Relaxed structures from a DFT study of the aqueous cleavage of the Ge-Si bond of GeH2(SiH3)-SiH3 (a cluster model of SiGe) by two HF; 3 further explicit waters, its parts already together

They can include metastable forms and fragments. Learned potentials proposed many of the starting structures.

The reactants' complex (2 F, 1 Ge, 16 H, 3 O and 2 Si atoms, singlet), relaxed in B3LYP-D4 in a continuum of water:
24
pbc="F F F"
Si 2.148 1.62 0.377
Ge 0.088 1.109 1.479
Si -1.693 2.476 0.659
F 1.721 -1.321 -1.784
F -0.841 -3.349 0.534
O 1.45 -2.58 0.553
O -2.254 -1.449 -0.868
O -0.35 -0.234 -2.275
H 3.173 0.574 0.632
H 2.666 2.92 0.88
H 1.938 1.74 -1.089
H 0.258 1.343 2.998
H -0.275 -0.376 1.282
H -2.986 2.12 1.3
H -1.829 2.292 -0.81
H -1.41 3.91 0.928
H -1.082 -0.641 -1.724
H 0.128 -3.025 0.553
H 1.542 -1.907 1.247
H 1.605 -2.098 -0.297
H -1.802 -2.127 -0.321
H -2.7 -0.87 -0.231
H 0.823 -0.832 -1.991
H -0.318 0.705 -2.031

The products' complex (2 F, 1 Ge, 16 H, 3 O and 2 Si atoms, singlet), relaxed in B3LYP-D4 in a continuum of water:
24
pbc="F F F"
Si 2.074 0.74 0.83
Ge 1.343 -1.236 -0.319
Si -0.39 -1.197 3.36
F 0.011 2.513 -1.378
F 1.791 -0.947 -2.077
O 0.001 0.843 -3.102
O -2.297 -0.32 -2.311
O -2.066 1.245 -0.056
H 2.712 1.652 -0.147
H 3.061 0.339 1.863
H 0.914 1.392 1.482
H 2.117 -2.529 -0.014
H -0.171 -1.479 -0.409
H 0.204 -0.294 4.375
H 0.682 -1.65 2.434
H -0.992 -2.381 4.017
H -1.296 1.757 -0.381
H -0.848 0.354 -2.913
H 0.038 1.806 -2.137
H 0.71 0.201 -2.882
H -2.148 -1.252 -2.088
H -2.292 0.155 -1.444
H -1.734 0.756 0.714
H -1.422 -0.469 2.582
